Relaxed crystal structures

TlAgSb2Te4 (R-3m), relaxed in r2SCAN:
{"group": "R-3m", "cell": {"a": 4.4, "c": 44.686}, "sites": [["Tl", "3a", 0, 0, 0], ["Ag", "3b", 0, 0, 0.5], ["Sb", "6c", 0, 0, 0.2435], ["Te", "6c", 0, 0, 0.1299], ["Te", "6c", 0, 0, 0.3842]]}

TlAgSb2Te4 (C2/m), relaxed in r2SCAN:
{"group": "C2/m", "cell": {"a": 14.833, "b": 4.417, "c": 7.75, "beta": 100.76}, "sites": [["Tl", "2a", 0, 0, 0], ["Ag", "2d", 0, 0.5, 0.5], ["Sb", "4i", 0.2529, 0, 0.7432], ["Te", "4i", 0.1252, 0, 0.3979], ["Te", "4i", 0.3668, 0, 0.1496]]}

Na2Ag3Sb5Te10 (C2/m), relaxed in r2SCAN:
{"group": "C2/m", "cell": {"a": 19.077, "b": 4.367, "c": 14.578, "beta": 101.78}, "sites": [["Na", "4i", 0.6012, 0, 0.8052], ["Ag", "2a", 0, 0, 0], ["Ag", "4i", 0.1994, 0, 0.5984], ["Sb", "4i", 0.2975, 0, 0.891], ["Sb", "4i", 0.899, 0, 0.6947], ["Sb", "2d", 0, 0.5, 0.5], ["Te", "4i", 0.1463, 0, 0.9654], ["Te", "4i", 0.4433, 0, 0.8473], ["Te", "4i", 0.7482, 0, 0.7388], ["Te", "4i", 0.0484, 0, 0.6469], ["Te", "4i", 0.3471, 0, 0.5438]]}

TlCuSb2Te4 (R3m), relaxed in r2SCAN:
{"group": "R3m", "cell": {"a": 4.38, "c": 45.436}, "sites": [["Tl", "3a", 0, 0, 0], ["Cu", "3a", 0, 0, 0.1793], ["Sb", "3a", 0, 0, 0.4196], ["Sb", "3a", 0, 0, 0.573], ["Te", "3a", 0, 0, 0.1228], ["Te", "3a", 0, 0, 0.8626], ["Te", "3a", 0, 0, 0.276], ["Te", "3a", 0, 0, 0.7118]]}

KHgSb (P4/nmm), relaxed in r2SCAN:
{"group": "P4/nmm", "origin": 2, "cell": {"a": 4.92, "c": 8.077}, "sites": [["Hg", "2a", 0.75, 0.25, 0], ["Sb", "2c", 0.25, 0.25, 0.2122], ["K", "2c", 0.25, 0.25, 0.6731]]}

K2HgCdSb2 (P-4m2), relaxed in r2SCANh:
{"group": "P-4m2", "cell": {"a": 4.848, "c": 8.19}, "sites": [["Cd", "1a", 0, 0, 0], ["Hg", "1b", 0.5, 0.5, 0], ["Sb", "2g", 0, 0.5, 0.2112], ["K", "2g", 0, 0.5, 0.6645]]}

Li2HgCdSb2 (P-4m2), relaxed in r2SCANh:
{"group": "P-4m2", "cell": {"a": 4.721, "c": 6.657}, "sites": [["Cd", "1a", 0, 0, 0], ["Hg", "1c", 0.5, 0.5, 0.5], ["Sb", "2g", 0, 0.5, 0.2487], ["Li", "1b", 0.5, 0.5, 0], ["Li", "1d", 0, 0, 0.5]]}

Li3HgCd2Sb3 (I-4m2), relaxed in r2SCANh:
{"group": "I-4m2", "cell": {"a": 4.724, "c": 19.957}, "sites": [["Hg", "2a", 0, 0, 0], ["Cd", "4e", 0, 0, 0.3334], ["Sb", "2c", 0, 0.5, 0.25], ["Sb", "4f", 0, 0.5, 0.5837], ["Li", "2b", 0, 0, 0.5], ["Li", "4e", 0, 0, 0.1667]]}

Li3HgCd2Sb3 (I-4m2), relaxed in r2SCAN:
{"group": "I-4m2", "cell": {"a": 4.729, "c": 20.053}, "sites": [["Hg", "2a", 0, 0, 0], ["Cd", "4e", 0, 0, 0.3333], ["Sb", "2c", 0, 0.5, 0.25], ["Sb", "4f", 0, 0.5, 0.5839], ["Li", "2b", 0, 0, 0.5], ["Li", "4e", 0, 0, 0.1668]]}
